Relaxed point defects in Ga3AlO6 (Cm)

Each is one defect in a periodic cell, named by the atoms that it adds and removes. Nearby atoms may have rearranged, and its site needn't be the most stable one. Unless it was free, the lattice is the bulk crystal's, which may come from another functional.

Al in place of one O atom (Al11Ga30O59, charge -3), loosely relaxed in r2SCAN:
100
Lattice="4.6669 -7.4914 5.5947 4.6669 7.4914 5.5947 -2.7929 0 11.1965" pbc="T T T"
O 1.39 -0.001 3.356
Al 3.216 -2.979 3.877
Al 3.186 -0.005 3.913
Al 3.204 2.973 3.861
Ga -0.072 0.016 4.403
O 2.818 -4.481 4.936
O 2.808 4.473 4.927
O 2.839 -1.525 5.044
O 2.848 1.516 5.03
O 0.449 0.003 6.133
Ga 3.202 -4.501 6.724
Ga 3.194 4.474 6.71
Ga 3.299 -1.516 6.773
Ga 3.311 1.496 6.757
O 4.224 -5.98 7.02
O 4.196 5.958 7.03
O 4.272 -3.037 7.073
O 4.298 -0.011 7.093
O 4.274 3.021 7.061
Ga 0.082 -1.483 7.31
Ga 0.089 1.499 7.3
O 1.987 1.508 8.03
O 1.935 -4.459 8.092
O 1.98 -1.498 8.056
O 1.94 4.466 8.089
O -0.023 0.016 8.561
O 6.024 -4.509 8.776
O 6.002 -1.508 8.784
O 6.002 1.505 8.786
O 6.037 4.509 8.783
Al 1.813 0.021 9.319
Al 1.765 -2.98 9.4
Al 7.793 -1.525 9.403
Al 7.798 1.52 9.409
Al 1.79 3.009 9.391
O 3.579 -5.969 9.718
O 3.611 -2.989 9.735
O 3.649 0.004 9.727
O 3.639 3.027 9.709
O 3.584 5.994 9.72
Ga -1.518 0 9.833
Ga 4.636 -4.492 10
Ga 4.649 4.525 10.01
Ga 4.632 -1.503 10.063
Ga 4.62 1.522 10.062
O 1.51 -1.475 10.441
O 1.586 1.521 10.412
O 1.468 -4.464 10.525
O 7.495 -0.002 10.502
O 1.476 4.484 10.523
Al -0.121 -0.104 11.571
O 5.105 -4.469 11.777
O 5.219 -1.527 11.8
O 5.219 1.539 11.795
O 5.102 4.483 11.788
Ga 1.814 -4.43 12.328
Ga 7.931 -0.003 12.287
Ga 1.747 1.321 12.344
Ga 1.822 4.427 12.328
Ga 1.808 -1.339 12.407
O 2.836 -5.962 12.56
O 2.83 -2.922 12.605
O 2.813 2.906 12.597
O 2.834 5.969 12.565
O 3.066 0.013 12.712
Ga 4.704 -2.992 12.985
Ga -1.296 -1.518 12.981
Ga 4.863 0.009 12.962
Ga -1.243 1.46 12.955
Ga 4.688 2.998 12.982
O 0.558 -4.489 13.707
O 6.649 0.005 13.687
O 0.552 4.485 13.698
O 0.715 1.551 13.947
O 0.757 -1.551 13.982
O 4.611 -4.514 14.351
O 4.637 -1.533 14.407
O 4.638 1.541 14.408
O 4.6 4.523 14.353
Al 6.43 -1.514 15.036
Al 6.427 1.534 15.033
O 2.133 -5.955 15.203
O 2.118 5.954 15.2
O 2.255 -3.074 15.431
O 2.243 3.068 15.411
O 2.244 0.004 15.484
Ga 3.226 -1.535 15.64
Ga 3.226 1.541 15.638
Ga 3.275 -4.589 15.678
Ga 3.259 4.59 15.684
O 6.117 0.008 16.107
O 3.85 -4.382 17.388
O 3.766 -1.502 17.406
O 3.765 1.477 17.405
O 3.839 4.326 17.385
Ga 6.502 0.003 17.9
Ga 3.384 -0.011 18.544
Ga 3.372 -3.01 18.569
Ga 3.371 2.975 18.576
O 5.214 0.001 19.261

Al in place of one O atom (Al11Ga30O59, charge +2, atomic moments summing to 0.7 μB), loosely relaxed in r2SCAN:
100
Lattice="4.6669 -7.4914 5.5947 4.6669 7.4914 5.5947 -2.7929 0 11.1965" pbc="T T T"
Ga 1.511 -1.484 1.827
Ga 1.509 1.485 1.827
O 1.148 0.003 3.304
Ga -0.536 0 4.332
Al 1.986 0.006 4.859
O 2.86 -4.507 4.954
O 2.86 4.513 4.955
O 2.862 -1.493 5.071
O 2.846 1.514 5.078
O 0.549 -0.001 5.954
Ga 3.271 -4.517 6.733
Ga 3.276 4.522 6.732
Ga 3.42 -1.552 6.858
Ga 3.419 1.558 6.86
O 4.308 -6.001 7.033
O 4.373 0.003 6.999
O 4.309 6.008 7.034
O 4.372 -3.069 7.064
O 4.375 3.073 7.065
Ga 0.1 -1.535 7.356
Ga 0.1 1.534 7.357
O 1.986 -1.475 8.024
O 1.986 1.476 8.027
O 1.956 4.461 8.049
O 1.951 -4.464 8.051
O -0.027 0 8.676
O 6.095 -4.54 8.807
O 6.063 -1.503 8.778
O 6.064 1.505 8.779
O 6.098 4.545 8.809
Al 1.809 0 9.333
Al 1.784 -3.008 9.375
Al 1.786 3.006 9.375
O 3.526 -5.849 9.679
O 3.619 -2.963 9.705
O 3.627 0 9.702
O 3.62 2.962 9.705
O 3.528 5.848 9.677
Ga 4.659 -4.444 10.003
Ga 4.672 -1.484 10.019
Ga 4.673 1.483 10.019
Ga 4.661 4.443 10.003
Ga -1.35 0 10.057
O 1.439 -1.477 10.43
O 1.439 1.476 10.432
O 1.419 -4.455 10.514
O 7.539 0.002 10.527
O 1.42 4.454 10.513
O 5.131 -4.49 11.769
O 5.071 -1.469 11.801
O 5.072 1.468 11.802
O 5.134 4.489 11.768
O -0.829 0.001 11.859
Ga 1.786 -1.598 12.18
Ga 1.779 1.596 12.183
Ga 1.861 -4.526 12.293
Ga 7.938 0.003 12.301
Ga 1.858 4.526 12.293
O 2.906 -6.017 12.56
O 2.852 -3.009 12.602
O 2.849 3.008 12.601
O 2.907 6.014 12.559
O 2.672 0 12.79
Ga 4.743 -2.994 12.947
Ga 4.739 2.993 12.948
Ga 4.775 0 13
O 0.633 -4.501 13.713
O 0.668 -1.471 13.727
O 6.668 0.001 13.667
O 0.664 1.466 13.73
O 0.632 4.502 13.714
O 4.63 -4.505 14.345
Al 1.624 -0.005 14.348
O 4.629 4.504 14.345
O 4.634 -1.507 14.354
O 4.627 1.501 14.358
Al 6.383 -1.559 14.989
Al 6.378 1.556 14.991
Al 0.445 -3.022 15.067
Al 0.441 3.025 15.071
O 2.279 -6.006 15.375
O 2.239 -3.055 15.446
O 2.236 3.056 15.444
O 2.28 6.007 15.374
Ga 3.308 -4.509 15.681
Ga 3.201 -1.446 15.656
Ga 3.19 1.445 15.661
Ga 3.307 4.509 15.68
O 6.25 -0.002 16.086
O 3.901 -4.547 17.438
O 3.852 -1.502 17.401
O 3.854 1.5 17.402
O 3.898 4.547 17.438
Ga 6.507 -0.001 17.907
Ga 3.472 -3.008 18.563
Ga 3.463 0.001 18.585
Ga 3.475 3.008 18.562
O 5.298 0 19.309
Al 5.107 -1.496 20.641
Al 5.106 1.498 20.641

Al in place of one O atom (Al11Ga30O59, charge -2, atomic moments summing to 0.7 μB), loosely relaxed in r2SCAN:
100
Lattice="4.6669 -7.4914 5.5947 4.6669 7.4914 5.5947 -2.7929 0 11.1965" pbc="T T T"
Ga 1.505 -1.442 1.856
O 1.368 -0.016 3.371
Al 3.196 -2.994 3.89
Al 3.18 -0.01 3.933
Al 3.182 2.976 3.853
Ga -0.103 0.019 4.423
O 2.829 -4.495 4.944
O 2.81 4.476 4.929
O 2.86 -1.528 5.045
O 2.866 1.511 5.018
O 0.466 0.005 6.135
Ga 3.219 -4.521 6.734
Ga 3.215 4.492 6.711
Ga 3.307 -1.526 6.78
Ga 3.319 1.505 6.754
O 4.263 -6.001 7.009
O 4.239 5.975 7.014
O 4.276 -3.047 7.076
O 4.292 -0.01 7.094
O 4.277 3.029 7.061
Ga 0.082 -1.481 7.311
Ga 0.089 1.506 7.293
O 1.997 1.519 8.035
O 1.948 -4.453 8.103
O 1.987 -1.497 8.069
O 1.958 4.474 8.091
O -0.019 0.026 8.538
O 6.012 -4.521 8.78
O 6 -1.513 8.779
O 6.004 1.509 8.784
O 6.018 4.51 8.805
Al 1.824 0.033 9.271
Al 1.746 -2.963 9.415
Al 7.777 -1.528 9.396
Al 7.795 1.515 9.403
Al 1.777 2.998 9.398
O 3.578 -5.953 9.729
O 3.615 3 9.742
O 3.583 5.986 9.727
O 3.587 -2.962 9.768
Ga -1.534 -0.013 9.836
O 3.631 0.009 9.754
Ga 4.628 -4.468 10
Ga 4.625 4.504 10.026
Ga 4.643 -1.49 10.063
Ga 4.64 1.515 10.066
O 1.495 1.485 10.426
O 1.448 -4.442 10.542
O 1.394 -1.421 10.462
O 7.493 -0.004 10.501
O 1.46 4.472 10.529
Al 0.035 -0.192 11.406
O 5.118 -4.464 11.774
O 5.243 -1.515 11.796
O 5.25 1.543 11.796
O 5.109 4.484 11.795
Ga 1.83 -4.419 12.337
Ga 7.936 -0.005 12.284
Ga 1.834 4.425 12.33
Ga 1.784 1.316 12.358
Ga 1.877 -1.329 12.475
O 2.838 -5.956 12.559
O 2.854 -2.914 12.623
O 2.823 2.899 12.603
O 2.837 5.969 12.559
O 3.113 0.032 12.752
Ga 4.741 -2.984 12.975
Ga 4.904 0.017 12.967
Ga -1.229 1.374 12.958
Ga 4.707 2.997 12.984
O 0.546 -4.473 13.692
O 6.672 0.008 13.693
O 0.538 4.462 13.677
O 0.671 -1.562 13.949
O 0.65 1.542 13.9
O 4.617 -4.504 14.343
O 4.655 -1.529 14.408
O 4.655 1.548 14.415
O 4.594 4.521 14.356
Al 6.436 -1.516 15.045
Al 6.431 1.548 15.051
O 2.134 -5.963 15.198
O 2.1 5.949 15.175
O 2.25 -3.055 15.41
O 2.242 -0.006 15.445
O 2.231 3.046 15.393
Ga 3.262 -4.578 15.644
Ga 3.247 -1.531 15.637
Ga 3.232 1.529 15.624
Ga 3.227 4.578 15.661
O 6.12 0.012 16.114
O 3.797 -4.496 17.387
O 3.752 -1.522 17.407
O 3.742 1.502 17.399
O 3.771 4.454 17.402
Ga 6.506 0.006 17.905
Ga 3.379 -0.007 18.541
Ga 3.371 -3.053 18.553
Ga 3.371 3.015 18.566
O 5.204 0.006 19.249
